Relaxed surfaces of Ti3GaO (Pm-3m)

Miller indices refer to the conventional cell with roughly a = 4.1 Å. A slab's termination, or an adsorbate's site, needn't be the most stable one. Unless it was free, the lattice is the bulk crystal's, which may come from another functional.

A (100) slab (3 Ga, 3 O and 9 Ti atoms, net moment 0.8 μB), relaxed in RPBE with the first 8 atoms held:
15
Lattice="4.1456 0 0 0 4.1456 0 0 0 25.064" pbc="T T F"
O 2.073 2.073 5.963
Ti 2.073 0 6.421
Ti 0 2.073 6.421
Ga 0 0 8.221
Ti 2.073 2.073 8.189
Ti 2.073 0 10.246
Ti 0 2.073 10.246
O 2.073 2.073 10.246
Ga 0 0 12.283
Ti 2.073 2.073 12.309
Ti 2.073 0 14.231
Ti 0 2.073 14.231
O 2.073 2.073 14.413
Ga 0 0 16.351
Ti 2.073 2.073 16.388

A (100) slab with H added as an adsorbate (12 Ga, 1 H, 12 O and 36 Ti atoms, net moment 2.3 μB), relaxed in RPBE with the first 28 atoms held:
61
Lattice="8.2912 0 0 0 8.2912 0 0 0 25.064" pbc="T T F"
Ga 0 0 6.19
Ga 4.146 0 6.19
Ti 2.073 2.073 6.156
Ti 6.218 2.073 6.156
Ga 0 4.146 6.19
Ga 4.146 4.146 6.19
Ti 2.073 6.218 6.156
Ti 6.218 6.218 6.156
O 2.073 2.073 8.137
O 6.218 2.073 8.137
O 2.073 6.218 8.137
O 6.218 6.218 8.137
Ti 2.073 0 8.308
Ti 6.218 0 8.308
Ti 0 2.073 8.308
Ti 4.146 2.073 8.308
Ti 2.073 4.146 8.308
Ti 6.218 4.146 8.308
Ti 0 6.218 8.308
Ti 4.146 6.218 8.308
Ga 0 0 10.246
Ga 4.146 0 10.246
Ti 2.073 2.073 10.246
Ti 6.218 2.073 10.246
Ga 0 4.146 10.246
Ga 4.146 4.146 10.246
Ti 2.073 6.218 10.246
Ti 6.218 6.218 10.246
Ti 2.067 0 12.235
Ti 6.224 0 12.235
Ti 0 2.067 12.235
Ti 0 6.224 12.235
O 2.078 2.078 12.311
O 6.214 2.078 12.311
O 2.078 6.214 12.311
O 6.214 6.214 12.311
Ti 4.146 2.057 12.417
Ti 2.057 4.146 12.417
Ti 6.234 4.146 12.417
Ti 4.146 6.234 12.417
Ga 0 0 14.266
Ga 4.146 4.146 14.336
Ga 4.146 0 14.353
Ti 2.015 2.015 14.378
Ti 6.276 2.015 14.378
Ga 0 4.146 14.353
Ti 2.015 6.276 14.378
Ti 6.276 6.276 14.378
Ti 4.146 2.067 16.097
Ti 2.067 4.146 16.097
Ti 6.224 4.146 16.097
Ti 4.146 6.224 16.097
Ti 2.048 0 16.192
Ti 6.243 0 16.192
Ti 0 2.048 16.192
Ti 0 6.243 16.192
O 2.099 2.099 16.6
O 6.192 2.099 16.6
O 2.099 6.192 16.6
O 6.192 6.192 16.6
H 0 0 17.002
